Relaxed crystal structures

GeAsSe (Amm2), relaxed in r2SCAN+rVV10:
{"group": "Amm2", "cell": {"a": 3.829, "b": 7.072, "c": 11.519}, "sites": [["Ge", "4d", 0, 0.2241, 0.1265], ["As", "4e", 0.5, 0.1762, -0.0072], ["Se", "2a", 0, 0, 0.2781], ["Se", "2a", 0, 0, 0.7417]]}

PdGe2Se4 (P2/m), relaxed in r2SCAN+rVV10:
{"group": "P2/m", "cell": {"a": 6.646, "b": 3.623, "c": 7.538, "beta": 107.24}, "sites": [["Pd", "1b", 0, 0.5, 0], ["Ge", "2m", 0.5042, 0, 0.1652], ["Se", "2m", 0.1666, 0, 0.2131], ["Se", "2n", 0.7077, 0.5, 0.3298]]}

NiGe2Se4 (P2/m), relaxed in r2SCAN+rVV10:
{"group": "P2/m", "cell": {"a": 6.612, "b": 3.534, "c": 7.494, "beta": 107.26}, "sites": [["Ni", "1b", 0, 0.5, 0], ["Ge", "2m", 0.5, 0, 0.1644], ["Se", "2m", 0.1526, 0, 0.1985], ["Se", "2n", 0.7074, 0.5, 0.3335]]}

PtGe2Se4 (P2/m), relaxed in r2SCAN:
{"group": "P2/m", "cell": {"a": 6.8, "b": 3.637, "c": 7.971, "beta": 109.24}, "sites": [["Pt", "1b", 0, 0.5, 0], ["Ge", "2m", 0.5048, 0, 0.1578], ["Se", "2m", 0.1708, 0, 0.2002], ["Se", "2n", 0.7027, 0.5, 0.3215]]}

PdGe2Se2S2 (P2/m), relaxed in r2SCAN+rVV10:
{"group": "P2/m", "cell": {"a": 6.45, "b": 3.557, "c": 7.457, "beta": 107.97}, "sites": [["Pd", "1b", 0, 0.5, 0], ["Ge", "2m", 0.5018, 0, 0.166], ["S", "2m", 0.1678, 0, 0.1988], ["Se", "2n", 0.7094, 0.5, 0.3402]]}
